Relaxed point defects in ErCuSO (R-3m)

Each is one defect in a periodic cell, named by the atoms that it adds and removes. Nearby atoms may have rearranged, and its site needn't be the most stable one. Unless it was free, the lattice is the bulk crystal's, which may come from another functional.

O in place of one Er atom (Cu14Er13O15S14, charge -2, atomic moments summing to 0.9 μB), loosely relaxed in r2SCAN:
56
Lattice="-9.3988 -3.2559 0 -7.5191 6.5117 0 -1.8798 -1.0853 -9.7786" pbc="T T T"
O -13.595 3.081 -9.065
O -8.96 3.109 -9.053
O -9.39 -3.189 -8.964
O -11.274 -0.103 -9.007
O -15.034 0.019 -8.959
O -7.528 0.047 -8.977
O -3.794 0.329 -8.998
Er -13.106 1.123 -8.451
Er -11.306 -2.192 -8.416
Er -7.539 -2.112 -8.418
Er -16.863 1.148 -8.418
Er -9.443 1.147 -8.448
Er -5.655 1.118 -8.418
O -11.284 2.27 -7.846
S -13.121 -0.999 -6.466
S -9.464 -0.985 -6.49
S -5.645 -1.034 -6.55
S -15.02 2.229 -6.462
S -7.503 2.211 -6.467
S -9.369 5.459 -6.534
S -11.268 2.338 -6.199
Cu -3.737 0.04 -5.833
Cu -9.43 -3.183 -5.718
Cu -7.494 0.011 -5.745
Cu -15.026 0.063 -5.688
Cu -9.35 3.348 -5.685
Cu -13.167 3.375 -5.675
Cu -11.296 0.207 -5.559
Cu -5.628 -1.012 -4.189
Cu -9.417 5.476 -4.182
Cu -9.392 -1.072 -4.147
Cu -15.06 2.215 -4.127
Cu -7.512 2.187 -4.134
Cu -3.838 2.151 -4.135
Cu -11.253 2.165 -3.631
S -9.401 -3.217 -3.278
S -7.529 0.039 -3.315
S -3.768 0.028 -3.292
S -13.15 3.324 -3.287
S -9.358 3.31 -3.283
S -5.653 3.325 -3.251
S -11.302 -0.046 -3.246
Er -7.494 -2.115 -1.433
Er -9.381 1.029 -1.419
Er -13.172 1.111 -1.391
Er -5.671 1.151 -1.432
Er -1.902 1.034 -1.311
Er -11.269 4.412 -1.329
Er -7.536 4.415 -1.325
O -9.372 -1.132 -0.903
O -5.684 -0.958 -0.915
O -11.227 2.131 -0.908
O -7.586 2.164 -0.894
O -3.824 2.209 -0.888
O -14.961 2.29 -0.899
O -9.407 5.422 -0.926

O in place of one Cu atom (Cu13Er14O15S14, charge -1), loosely relaxed in r2SCAN:
56
Lattice="-9.3988 -3.2559 0 -7.5191 6.5117 0 -1.8798 -1.0853 -9.7786" pbc="T T T"
O -9.404 -3.194 -8.984
O -15.043 0.049 -8.971
O -7.509 0.034 -8.978
O -11.277 0.074 -8.994
O -3.76 0.117 -8.96
O -13.159 3.307 -8.958
O -9.399 3.298 -8.962
Er -11.279 -2.11 -8.412
Er -7.523 -2.124 -8.407
Er -13.163 1.132 -8.414
Er -9.387 1.118 -8.424
Er -5.644 1.136 -8.405
Er -16.923 1.154 -8.396
Er -11.271 4.44 -8.361
S -11.294 2.189 -6.592
S -7.506 2.192 -6.588
S -9.394 5.532 -6.563
S -9.4 -1.054 -6.544
S -13.164 -1.04 -6.532
S -5.629 -1.036 -6.534
S -15.055 2.228 -6.54
Cu -9.42 3.434 -5.889
Cu -11.275 -0.003 -5.674
Cu -7.527 -0.009 -5.681
Cu -15.018 0.078 -5.698
Cu -13.181 3.308 -5.697
Cu -9.45 -3.239 -5.583
Cu -3.711 0.012 -5.601
Cu -11.462 2.101 -4.231
Cu -7.271 2.061 -4.213
Cu -9.412 -1.086 -4.119
Cu -5.559 -1.07 -4.141
Cu -3.803 2.147 -4.131
Cu -15.062 2.254 -4.135
S -9.366 2.766 -3.775
S -7.479 -0.06 -3.294
S -11.317 -0.029 -3.28
S -3.724 0.006 -3.25
S -13.135 3.283 -3.279
S -5.65 3.324 -3.285
S -9.428 -3.25 -3.248
O -9.397 3.636 -2.346
Er -5.619 1.11 -1.454
Er -9.389 1.192 -1.475
Er -7.534 -2.131 -1.45
Er -13.162 1.138 -1.43
Er -1.871 1.149 -1.439
Er -11.244 4.424 -1.394
Er -7.549 4.428 -1.4
O -9.388 -0.996 -0.866
O -5.655 -1.042 -0.851
O -11.3 2.203 -0.871
O -7.484 2.204 -0.878
O -3.767 2.227 -0.857
O -15.016 2.228 -0.841
O -9.397 5.576 -0.755

O in place of one Cu atom (Cu13Er14O15S14, charge -3), loosely relaxed in r2SCAN:
56
Lattice="-9.3988 -3.2559 0 -7.5191 6.5117 0 -1.8798 -1.0853 -9.7786" pbc="T T T"
O -9.36 -3.198 -8.994
O -7.428 0.049 -8.963
O -14.983 0.104 -8.971
O -11.225 0.056 -8.981
O -3.703 0.051 -8.994
O -13.113 3.317 -9
O -9.36 3.294 -8.977
Er -11.245 4.374 -8.473
Er -11.225 -2.125 -8.385
Er -7.449 -2.146 -8.437
Er -9.346 1.115 -8.375
Er -16.893 1.157 -8.375
Er -13.102 1.183 -8.411
Er -5.55 1.163 -8.386
S -13.081 -1.011 -6.585
S -9.345 -1.048 -6.587
S -5.65 -1.028 -6.647
S -15.016 2.228 -6.603
S -11.244 2.243 -6.597
S -7.437 2.17 -6.57
S -9.326 5.51 -6.612
Cu -14.954 0.073 -5.758
Cu -11.163 0.097 -5.732
Cu -3.76 -1.41 -5.628
Cu -7.462 -0.066 -5.639
Cu -13.172 3.208 -5.573
Cu -8.786 3.639 -5.458
Cu -13.031 -0.775 -4.255
Cu -15.322 2.168 -4.312
Cu -10.9 2.368 -4.306
Cu -9.392 -1.077 -4.216
Cu -7.099 1.998 -4.194
Cu -5.579 -1.135 -3.983
Cu -1.958 -0.83 -4.002
O -11.133 4.376 -3.81
S -9.456 -3.178 -3.297
S -7.446 -0.062 -3.281
S -11.157 0.204 -3.313
S -13.469 3.145 -3.256
S -5.549 3.369 -3.264
S -3.776 0.486 -3.221
S -8.901 3.056 -3.25
Er -11.235 4.396 -1.695
Er -1.847 1.167 -1.468
Er -7.494 -2.134 -1.446
Er -13.102 1.178 -1.435
Er -9.321 1.151 -1.435
Er -5.56 1.163 -1.415
Er -7.458 4.39 -1.442
O -9.353 -1.014 -0.861
O -5.583 -1.039 -0.899
O -11.205 2.253 -0.914
O -9.363 5.473 -0.92
O -15.018 2.214 -0.816
O -7.426 2.202 -0.806
O -3.694 2.301 -0.807

O in place of one Cu atom (Cu13Er14O15S14, charge -2, atomic moments summing to 0.9 μB), loosely relaxed in r2SCAN:
56
Lattice="-9.3988 -3.2559 0 -7.5191 6.5117 0 -1.8798 -1.0853 -9.7786" pbc="T T T"
O -9.341 -3.186 -9.002
O -7.417 0.049 -8.985
O -14.963 0.088 -8.991
O -11.206 0.077 -8.995
O -3.691 0.063 -8.997
O -13.099 3.321 -8.99
O -9.34 3.29 -8.987
Er -11.21 -2.112 -8.38
Er -7.442 -2.134 -8.412
Er -9.322 1.115 -8.387
Er -16.867 1.161 -8.377
Er -13.092 1.171 -8.4
Er -5.542 1.158 -8.394
Er -11.211 4.394 -8.434
S -13.064 -1.007 -6.591
S -9.327 -1.035 -6.583
S -5.617 -1.018 -6.61
S -15.005 2.222 -6.611
S -7.426 2.189 -6.573
S -11.201 2.265 -6.564
S -9.287 5.515 -6.627
Cu -14.935 0.067 -5.771
Cu -7.454 -0.035 -5.657
Cu -11.161 0.092 -5.748
Cu -13.181 3.275 -5.653
Cu -9.219 3.397 -5.694
Cu -3.689 -1.112 -5.543
Cu -13.008 -0.787 -4.258
Cu -15.334 2.157 -4.308
Cu -9.378 -1.09 -4.223
Cu -7.156 2.062 -4.216
Cu -11.088 2.314 -4.198
Cu -5.59 -1.169 -3.899
O -11.253 4.352 -3.765
Cu -9.483 5.39 -3.788
S -9.48 -3.194 -3.329
S -7.44 -0.016 -3.293
S -11.135 0.197 -3.299
S -3.675 0.448 -3.293
S -13.504 3.131 -3.315
S -8.928 3.163 -3.313
S -5.517 3.352 -3.284
Er -11.233 4.4 -1.565
Er -11.217 -2.071 -1.45
Er -7.49 -2.128 -1.442
Er -13.087 1.168 -1.443
Er -9.309 1.165 -1.437
Er -5.541 1.16 -1.433
Er -7.424 4.392 -1.433
O -9.334 -1.005 -0.867
O -5.572 -1.042 -0.9
O -11.2 2.267 -0.91
O -9.349 5.475 -0.901
O -14.995 2.225 -0.829
O -7.407 2.204 -0.842
O -3.685 2.282 -0.838

S in place of one Er atom (Cu14Er13O14S15, charge -1), loosely relaxed in r2SCAN:
56
Lattice="-9.3988 -3.2559 0 -7.5191 6.5117 0 -1.8798 -1.0853 -9.7786" pbc="T T T"
O -13.409 3.07 -8.982
O -9.112 3.118 -9.015
O -9.372 -3.208 -8.942
O -15.052 -0.001 -8.924
O -11.281 -0.043 -8.928
O -3.746 0.013 -8.859
O -7.574 0.056 -8.929
S -4.525 -1.484 -8.598
Er -7.498 -2.144 -8.412
Er -16.929 1.11 -8.371
Er -9.445 1.129 -8.375
Er -5.735 1.126 -8.365
Er -11.208 -2.184 -8.308
Er -13.144 1.058 -8.348
S -13.156 -1.121 -6.503
S -9.37 -1.087 -6.497
S -5.568 -1.068 -6.514
S -11.28 2.149 -6.515
S -15.003 2.187 -6.472
S -7.494 2.173 -6.476
S -9.362 5.432 -6.497
Cu -11.277 0.03 -5.664
Cu -13.096 3.309 -5.68
Cu -9.425 3.253 -5.723
Cu -9.418 -3.268 -5.642
Cu -7.525 0.016 -5.645
Cu -3.707 -0.025 -5.618
Cu -5.619 3.272 -5.636
Cu -11.247 2.17 -4.162
Cu -13.168 -1.083 -4.138
Cu -9.428 -1.102 -4.116
Cu -5.62 -1.101 -4.087
Cu -15.009 2.19 -4.137
Cu -7.533 2.214 -4.113
Cu -9.364 5.407 -4.132
S -11.286 -0.017 -3.252
S -7.504 -0.006 -3.309
S -3.761 0.007 -3.259
S -13.124 3.26 -3.26
S -9.368 -3.253 -3.24
S -9.401 3.254 -3.247
S -5.633 3.273 -3.23
Er -1.882 1.071 -1.461
Er -7.514 -2.152 -1.398
Er -13.154 1.099 -1.382
Er -9.415 1.063 -1.383
Er -5.652 1.12 -1.389
Er -11.268 4.322 -1.346
Er -7.51 4.347 -1.332
O -5.654 -1.025 -0.871
O -7.567 2.117 -0.87
O -14.982 2.245 -0.856
O -9.395 5.453 -0.931
O -9.431 -1.124 -0.797
O -11.263 2.106 -0.845
O -3.744 2.168 -0.809

S in place of one Er atom (Cu14Er13O14S15, charge -3), loosely relaxed in r2SCAN:
56
Lattice="-9.3988 -3.2559 0 -7.5191 6.5117 0 -1.8798 -1.0853 -9.7786" pbc="T T T"
O -8.136 2.498 -9.235
O -3.952 0.85 -9.056
O -13.401 3.073 -9.014
O -9.381 -3.2 -8.939
O -11.287 -0.052 -8.922
O -7.63 -0.133 -8.933
O -15.011 0.136 -8.919
S -10.433 4.619 -8.881
Er -11.365 -2.213 -8.382
Er -7.493 -2.225 -8.365
Er -16.927 1.119 -8.396
Er -13.128 1.066 -8.361
Er -5.922 1.256 -8.425
Er -9.4 1.015 -8.337
S -5.667 -1.026 -6.56
S -9.452 -1.128 -6.468
S -11.274 2.127 -6.508
S -15.053 2.16 -6.465
S -9.431 5.402 -6.536
S -13.205 -1.074 -6.402
S -7.586 2.202 -6.361
Cu -13.123 3.321 -5.775
Cu -7.527 -0.035 -5.666
Cu -3.755 -0.038 -5.702
Cu -9.491 3.302 -5.657
Cu -9.456 -3.318 -5.614
Cu -11.308 0.029 -5.617
Cu -5.669 3.273 -5.592
Cu -5.635 -1.093 -4.204
Cu -11.285 2.171 -4.15
Cu -9.446 -1.098 -4.117
Cu -3.804 2.137 -4.103
Cu -15.049 2.216 -4.118
Cu -7.555 2.172 -4.069
Cu -9.456 5.413 -4.055
S -7.564 -0.009 -3.267
S -13.151 3.26 -3.283
S -9.447 -3.274 -3.242
S -11.336 -0.041 -3.197
S -3.801 -0.008 -3.21
S -9.431 3.258 -3.215
S -5.694 3.293 -3.201
Er -7.521 -2.127 -1.402
Er -9.471 1.033 -1.392
Er -13.2 1.101 -1.36
Er -5.75 1.095 -1.375
Er -11.32 4.304 -1.336
Er -1.937 1.146 -1.24
Er -7.385 4.293 -1.236
O -9.379 -1.118 -0.867
O -5.659 -1.067 -0.887
O -11.283 2.11 -0.865
O -7.689 2.097 -0.856
O -3.959 2.188 -0.895
O -14.978 2.31 -0.896
O -9.363 5.395 -0.859

S in place of one Er atom (Cu14Er13O14S15, charge -5), loosely relaxed in r2SCAN:
56
Lattice="-9.3988 -3.2559 0 -7.5191 6.5117 0 -1.8798 -1.0853 -9.7786" pbc="T T T"
O -13.183 -1.262 -9.649
O -13.455 2.976 -8.973
O -9.142 3.065 -9.006
O -9.375 -3.255 -8.894
O -11.125 0.002 -8.874
O -7.534 -0.048 -8.906
O -15.193 0.054 -8.849
S -3.786 -0.816 -8.701
Er -11.392 -2.194 -8.433
Er -13.152 0.893 -8.436
Er -5.564 1.074 -8.437
Er -7.459 -2.234 -8.337
Er -17.016 1.103 -8.338
Er -9.346 1.081 -8.342
S -13.165 -1.164 -6.454
S -9.442 -1.156 -6.491
S -11.28 2.108 -6.549
S -7.49 2.127 -6.475
S -5.787 -1.074 -6.373
S -14.992 2.098 -6.45
S -9.288 5.434 -6.353
Cu -3.766 -0.144 -5.669
Cu -11.293 0.001 -5.664
Cu -9.424 3.227 -5.721
Cu -13.103 3.263 -5.742
Cu -9.325 -3.313 -5.562
Cu -7.618 -0.028 -5.576
Cu -5.63 3.204 -5.589
Cu -11.277 2.124 -4.221
Cu -5.686 -1.168 -4.077
Cu -9.439 -1.142 -4.135
Cu -7.503 2.125 -4.121
Cu -3.776 2.082 -4.126
Cu -14.972 2.172 -4.117
Cu -9.384 5.332 -4.047
S -11.305 -0.074 -3.253
S -3.801 -0.042 -3.251
S -9.402 3.113 -3.281
S -9.337 -3.278 -3.213
S -7.585 -0.047 -3.208
S -13.091 3.185 -3.216
S -5.632 3.235 -3.22
Er -7.436 -2.256 -1.368
Er -5.73 1.024 -1.384
Er -9.499 0.928 -1.28
Er -13.051 0.962 -1.252
Er -1.887 1.059 -1.341
Er -11.243 4.337 -1.301
Er -7.519 4.277 -1.339
O -9.365 5.286 -1.198
O -9.257 -1.246 -0.875
O -7.577 2.062 -0.854
O -3.937 2.053 -0.89
O -11.235 2.19 -0.902
O -5.649 -1.077 -0.824
O -14.99 2.159 -0.842

S in place of one Er atom (Cu14Er13O14S15, charge -2, atomic moments summing to 0.8 μB), loosely relaxed in r2SCAN:
56
Lattice="-9.3988 -3.2559 0 -7.5191 6.5117 0 -1.8798 -1.0853 -9.7786" pbc="T T T"
O -13.382 3.092 -8.975
O -9.093 3.112 -9.033
O -9.357 -3.21 -8.924
O -15.036 -0.014 -8.908
O -11.283 -0.04 -8.927
O -7.593 0.054 -8.906
O -3.736 0.086 -8.917
S -4.575 -1.447 -8.751
Er -7.468 -2.128 -8.368
Er -16.922 1.1 -8.368
Er -9.446 1.139 -8.371
Er -11.214 -2.188 -8.324
Er -13.145 1.065 -8.345
Er -5.725 1.071 -8.334
S -13.16 -1.124 -6.494
S -9.409 -1.079 -6.493
S -15.012 2.176 -6.474
S -11.304 2.159 -6.523
S -7.516 2.2 -6.481
S -9.385 5.44 -6.52
S -5.759 -1.004 -6.298
Cu -9.429 -3.271 -5.653
Cu -3.762 -0.064 -5.66
Cu -11.291 0.042 -5.661
Cu -13.115 3.323 -5.683
Cu -9.447 3.267 -5.736
Cu -7.622 0.075 -5.574
Cu -5.622 3.262 -5.637
Cu -11.258 2.157 -4.172
Cu -9.369 5.411 -4.161
Cu -13.149 -1.106 -4.146
Cu -9.42 -1.091 -4.118
Cu -14.976 2.194 -4.139
Cu -7.509 2.22 -4.115
Cu -5.662 -1.098 -4.018
S -9.33 -3.239 -3.28
S -9.4 3.218 -3.3
S -11.283 -0.033 -3.236
S -7.537 0.023 -3.23
S -3.76 0.009 -3.246
S -13.098 3.249 -3.223
S -5.603 3.264 -3.24
Er -7.49 -2.15 -1.384
Er -1.877 1.01 -1.432
Er -13.125 1.091 -1.361
Er -9.408 1.056 -1.384
Er -5.64 1.101 -1.367
Er -7.452 4.32 -1.374
Er -11.213 4.35 -1.34
O -9.27 5.355 -1.189
O -7.56 2.112 -0.864
O -9.403 -1.128 -0.806
O -5.64 -1.029 -0.844
O -11.247 2.121 -0.833
O -14.952 2.239 -0.848
O -3.764 2.173 -0.805

S in place of one Er atom (Cu14Er13O14S15, charge -4, atomic moments summing to 0.9 μB), loosely relaxed in r2SCAN:
56
Lattice="-9.3988 -3.2559 0 -7.5191 6.5117 0 -1.8798 -1.0853 -9.7786" pbc="T T T"
O -8.099 2.474 -9.267
O -3.963 0.815 -9.013
O -13.412 3.054 -9.041
O -9.349 -3.189 -8.899
O -11.293 -0.081 -8.917
O -7.652 -0.135 -8.932
O -15 0.113 -8.916
S -10.135 4.726 -8.851
Er -7.469 -2.227 -8.379
Er -9.412 1.031 -8.366
Er -16.929 1.119 -8.375
Er -13.126 1.054 -8.39
Er -5.933 1.249 -8.428
Er -11.377 -2.279 -8.338
S -5.652 -1.021 -6.589
S -11.262 2.142 -6.558
S -9.434 -1.076 -6.477
S -15.021 2.161 -6.463
S -13.212 -1.044 -6.414
S -7.584 2.209 -6.384
S -9.32 5.517 -6.219
Cu -13.102 3.323 -5.791
Cu -7.5 -0.021 -5.674
Cu -3.766 -0.01 -5.675
Cu -9.498 3.328 -5.686
Cu -9.312 -3.204 -5.556
Cu -11.316 0.04 -5.634
Cu -5.684 3.278 -5.592
Cu -5.664 -1.125 -4.227
Cu -11.322 2.117 -4.187
Cu -13.249 -1.06 -4.113
Cu -9.455 -1.039 -4.12
Cu -7.549 2.139 -4.093
Cu -15.049 2.18 -4.1
Cu -9.439 5.432 -3.862
S -7.568 -0.024 -3.264
S -3.901 0.042 -3.272
S -13.167 3.237 -3.313
S -9.461 3.158 -3.291
S -9.39 -3.228 -3.212
S -11.355 -0.086 -3.191
S -5.737 3.296 -3.187
Er -7.526 -2.122 -1.361
Er -9.487 1.002 -1.386
Er -5.781 1.118 -1.373
Er -11.355 4.277 -1.391
Er -13.221 1.065 -1.349
O -9.536 5.326 -1.253
Er -1.929 1.011 -1.16
Er -7.466 4.366 -1.209
O -5.673 -1.045 -0.891
O -11.294 2.067 -0.88
O -7.737 2.125 -0.858
O -3.959 2.148 -0.888
O -14.941 2.321 -0.894
O -9.387 -1.132 -0.835

Er in place of one O atom (Cu14Er15O13S14, charge +5), loosely relaxed in r2SCAN:
56
Lattice="-9.3988 -3.2559 0 -7.5191 6.5117 0 -1.8798 -1.0853 -9.7786" pbc="T T T"
O -3.744 -0.431 -9.212
O -12.778 3.471 -9.229
O -9.727 3.453 -9.173
O -9.484 -3.274 -8.95
O -15.039 -0.012 -8.943
O -7.495 -0.046 -8.944
O -11.244 0.065 -8.945
Er -11.285 -2.166 -8.396
Er -7.559 -2.165 -8.374
Er -16.948 1.087 -8.429
Er -13.129 1.067 -8.409
Er -9.392 1.103 -8.404
Er -5.662 1.051 -8.414
Er -11.304 4.359 -7.553
S -13.164 -1.17 -6.595
S -9.384 -1.11 -6.552
S -15.049 2.153 -6.615
S -7.586 2.2 -6.586
S -5.728 -1.008 -6.363
S -11.271 2.085 -6.397
S -9.316 5.481 -6.365
Cu -5.651 3.215 -5.87
Cu -11.276 -0.125 -5.799
Cu -9.309 -3.206 -5.653
Cu -13.255 3.244 -5.73
Cu -3.754 -0.004 -5.558
Cu -7.63 0.081 -5.642
Cu -9.364 3.264 -5.585
Cu -15.12 2.045 -4.263
Cu -12.978 -1.16 -4.216
Cu -9.393 -1.101 -4.159
Cu -7.512 2.173 -4.195
Cu -11.301 2.38 -4.127
Cu -9.362 5.44 -4.073
Cu -5.652 -1.03 -4.049
S -5.483 3.114 -3.498
S -11.235 0.189 -3.432
S -13.354 3.216 -3.394
S -7.551 0.037 -3.256
S -9.471 -3.285 -3.116
S -3.67 -0.054 -3.077
S -9.39 3.376 -3.076
Er -7.037 4.062 -1.801
Er -11.276 -1.642 -1.735
Er -11.738 4.1 -1.684
Er -7.65 -2.151 -1.391
Er -5.595 0.978 -1.386
Er -13.154 1.081 -1.392
Er -9.325 1.193 -1.387
O -14.997 2.125 -0.868
O -3.758 2.22 -0.857
O -5.741 -1.183 -0.804
O -9.459 -0.952 -0.824
O -11.333 2.143 -0.843
O -7.377 2.171 -0.842
Er -9.334 5.396 -0.589

Er in place of one O atom (Cu14Er15O13S14, charge -1), loosely relaxed in r2SCAN:
56
Lattice="-9.3988 -3.2559 0 -7.5191 6.5117 0 -1.8798 -1.0853 -9.7786" pbc="T T T"
O -9.431 -3.238 -8.894
O -15.023 -0.008 -8.873
O -11.252 0.046 -8.885
O -7.499 -0.038 -8.883
O -3.781 0.187 -8.876
O -9.224 3.148 -8.873
O -13.305 3.177 -8.865
Er -11.297 4.331 -8.678
Er -7.555 -2.17 -8.324
Er -11.264 -2.121 -8.343
Er -13.138 1.049 -8.32
Er -9.38 1.048 -8.321
Er -16.868 1.104 -8.337
Er -5.686 1.089 -8.313
S -9.492 5.383 -6.832
S -5.654 -1.126 -6.554
S -11.294 2.191 -6.552
S -13.142 -1.057 -6.475
S -9.406 -1.075 -6.486
S -15.036 2.15 -6.477
S -7.493 2.151 -6.467
Cu -9.349 -3.225 -5.729
Cu -3.893 0.049 -5.735
Cu -9.404 3.166 -5.727
Cu -7.487 -0.028 -5.634
Cu -11.261 0.052 -5.648
Cu -13.152 3.265 -5.642
Cu -5.638 3.258 -5.618
Cu -9.446 5.455 -4.752
Cu -5.694 -1.117 -4.125
Cu -13.115 -1.014 -4.109
Cu -9.385 -1.009 -4.1
Cu -14.993 2.109 -4.091
Cu -7.468 2.126 -4.089
Cu -11.338 2.178 -4.133
S -9.361 -3.222 -3.42
S -3.807 0.03 -3.412
S -9.392 3.197 -3.405
S -11.254 0.049 -3.261
S -13.191 3.26 -3.264
S -7.514 -0.005 -3.235
S -5.612 3.219 -3.241
Er -9.386 5.422 -2.246
Er -13.146 1.086 -1.378
Er -9.345 1.24 -1.355
Er -7.679 -2.196 -1.344
Er -5.538 0.966 -1.347
Er -11.285 -1.845 -1.218
Er -11.565 4.186 -1.224
Er -7.234 4.167 -1.214
O -5.799 -1.143 -0.785
O -9.369 -0.907 -0.787
O -7.385 2.042 -0.782
O -11.318 2.057 -0.778
O -14.908 2.189 -0.783
O -3.84 2.265 -0.781

Er in place of one O atom (Cu14Er15O13S14, charge +4, atomic moments summing to 1 μB), loosely relaxed in r2SCAN:
56
Lattice="-9.3988 -3.2559 0 -7.5191 6.5117 0 -1.8798 -1.0853 -9.7786" pbc="T T T"
O -3.804 -0.388 -9.198
O -9.707 3.439 -9.204
O -12.837 3.516 -9.209
O -9.479 -3.286 -8.945
O -15.035 -0.008 -8.934
O -7.5 -0.042 -8.931
O -11.244 0.081 -8.927
Er -11.27 -2.164 -8.377
Er -7.548 -2.163 -8.381
Er -5.66 1.049 -8.411
Er -16.958 1.08 -8.436
Er -13.132 1.072 -8.388
Er -9.394 1.118 -8.407
Er -11.356 4.391 -7.692
S -13.16 -1.17 -6.593
S -15.047 2.163 -6.61
S -7.591 2.203 -6.586
S -9.39 -1.113 -6.539
S -5.745 -1.005 -6.355
S -11.28 2.117 -6.409
S -9.344 5.472 -6.416
Cu -5.653 3.221 -5.891
Cu -11.28 -0.105 -5.785
Cu -13.226 3.253 -5.723
Cu -9.331 -3.225 -5.645
Cu -3.772 -0.022 -5.579
Cu -7.644 0.083 -5.631
Cu -9.396 3.274 -5.63
Cu -15.109 2.05 -4.262
Cu -12.93 -1.209 -4.189
Cu -7.536 2.196 -4.209
Cu -9.398 -1.146 -4.123
Cu -11.284 2.361 -4.092
Cu -9.381 5.449 -4.134
Cu -5.643 -1.028 -4.034
S -5.454 3.09 -3.544
S -11.219 0.164 -3.417
S -13.343 3.223 -3.385
S -7.559 0.041 -3.26
S -9.492 -3.322 -3.077
S -3.668 -0.064 -3.079
S -9.378 3.398 -3.069
Er -6.98 4.033 -1.806
Er -11.266 -1.65 -1.606
Er -11.717 4.108 -1.615
Er -7.662 -2.155 -1.388
Er -5.595 0.965 -1.382
Er -13.135 1.085 -1.397
Er -9.326 1.21 -1.379
O -14.965 2.13 -0.872
O -5.765 -1.174 -0.805
O -9.428 -0.921 -0.792
O -11.327 2.132 -0.819
O -7.37 2.148 -0.844
O -3.805 2.235 -0.848
Er -9.253 5.351 -0.76

Er in place of one S atom (Cu14Er15O14S13, charge +3), loosely relaxed in r2SCAN:
56
Lattice="-9.3988 -3.2559 0 -7.5191 6.5117 0 -1.8798 -1.0853 -9.7786" pbc="T T T"
O -9.414 -3.315 -8.987
O -15.034 -0.07 -8.964
O -11.268 -0.076 -8.988
O -7.537 -0.078 -8.978
O -3.741 -0.059 -8.985
O -13.143 3.205 -9.004
O -9.4 3.228 -8.996
Er -11.273 -2.225 -8.603
Er -7.505 -2.25 -8.474
Er -16.912 1.031 -8.417
Er -13.138 1.049 -8.425
Er -5.672 1.024 -8.433
Er -9.4 1.055 -8.421
Er -11.269 4.289 -8.45
S -13.052 -1.172 -6.563
S -9.499 -1.188 -6.571
S -5.646 -1.173 -6.596
S -15.021 2.006 -6.568
S -11.185 2.216 -6.583
S -7.606 2.167 -6.558
Cu -9.407 4.187 -6.045
Cu -13.169 3.126 -5.786
Cu -7.556 -0.019 -5.743
Cu -5.643 3.083 -5.707
Cu -11.243 0.165 -5.648
Cu -8.214 -2.664 -5.479
Cu -4.922 0.571 -5.38
Er -11.291 -2.824 -5.349
Cu -5.975 -1.415 -4.26
Cu -11.245 2.292 -4.276
Cu -7.466 2.06 -4.25
Cu -14.931 1.997 -4.117
Cu -13.191 -0.987 -3.996
Cu -9.359 -0.985 -4.022
Cu -9.408 5.111 -3.587
S -9.406 -3.316 -3.442
S -3.755 -0.066 -3.43
S -11.284 -0.043 -3.332
S -7.475 -0.046 -3.276
S -9.348 3.009 -3.331
S -13.118 3.133 -3.278
S -5.688 3.183 -3.269
Er -7.478 -2.25 -1.452
Er -13.164 1.023 -1.41
Er -9.381 1.049 -1.44
Er -5.658 1.028 -1.414
Er -1.903 1.034 -1.438
Er -11.295 4.224 -1.436
Er -7.491 4.253 -1.415
O -9.403 -1.166 -0.96
O -9.403 5.372 -0.956
O -5.62 -1.156 -0.903
O -15.037 2.112 -0.885
O -11.272 2.088 -0.87
O -7.51 2.117 -0.859
O -3.763 2.084 -0.88

Er in place of one S atom (Cu14Er15O14S13, charge +5), loosely relaxed in r2SCAN:
56
Lattice="-9.3988 -3.2559 0 -7.5191 6.5117 0 -1.8798 -1.0853 -9.7786" pbc="T T T"
O -15.011 0.031 -9.008
O -3.688 0.026 -8.973
O -11.249 0.135 -8.981
O -7.53 0.108 -8.96
O -13.225 3.293 -9.029
O -9.473 -3.199 -8.938
O -9.403 3.499 -8.871
Er -16.79 1.161 -8.552
Er -11.41 4.391 -8.633
Er -11.286 -2.008 -8.498
Er -9.38 1.208 -8.493
Er -7.553 -2.093 -8.44
Er -13.169 1.137 -8.447
Er -5.616 1.13 -8.437
S -5.508 -1.072 -6.632
S -13.138 -1.032 -6.603
S -9.434 -0.997 -6.605
S -15.096 2.167 -6.571
S -11.255 2.37 -6.511
S -7.598 2.43 -6.5
Cu -13.352 3.376 -5.664
Er -9.469 4.066 -5.717
Cu -8.879 -2.876 -5.555
Cu -7.403 -0.59 -5.556
Cu -11.359 -0.219 -5.552
Cu -14.931 0.032 -5.647
Cu -4.155 0.295 -5.57
Cu -9.288 1.104 -5.593
Cu -11.304 2.165 -4.219
Cu -7.487 2.203 -4.19
Cu -14.985 2.147 -4.093
Cu -5.601 -1.106 -3.96
Cu -13.204 -0.976 -4.008
Cu -9.395 -0.954 -3.943
S -9.36 -3.184 -3.357
S -3.778 0.083 -3.366
Cu -9.396 5.525 -3.363
S -11.297 0.078 -3.292
S -7.476 0.093 -3.328
S -13.153 3.272 -3.313
S -9.406 3.269 -3.339
S -5.669 3.309 -3.281
Er -13.13 1.122 -1.471
Er -11.403 4.359 -1.46
Er -7.535 -2.078 -1.445
Er -11.261 -2.039 -1.435
Er -9.388 1.189 -1.432
Er -5.633 1.176 -1.422
Er -7.433 4.447 -1.427
O -9.44 5.461 -1.031
O -9.396 -0.956 -0.896
O -5.693 -1.003 -0.866
O -11.27 2.22 -0.892
O -3.73 2.196 -0.864
O -14.99 2.253 -0.915
O -7.514 2.325 -0.885
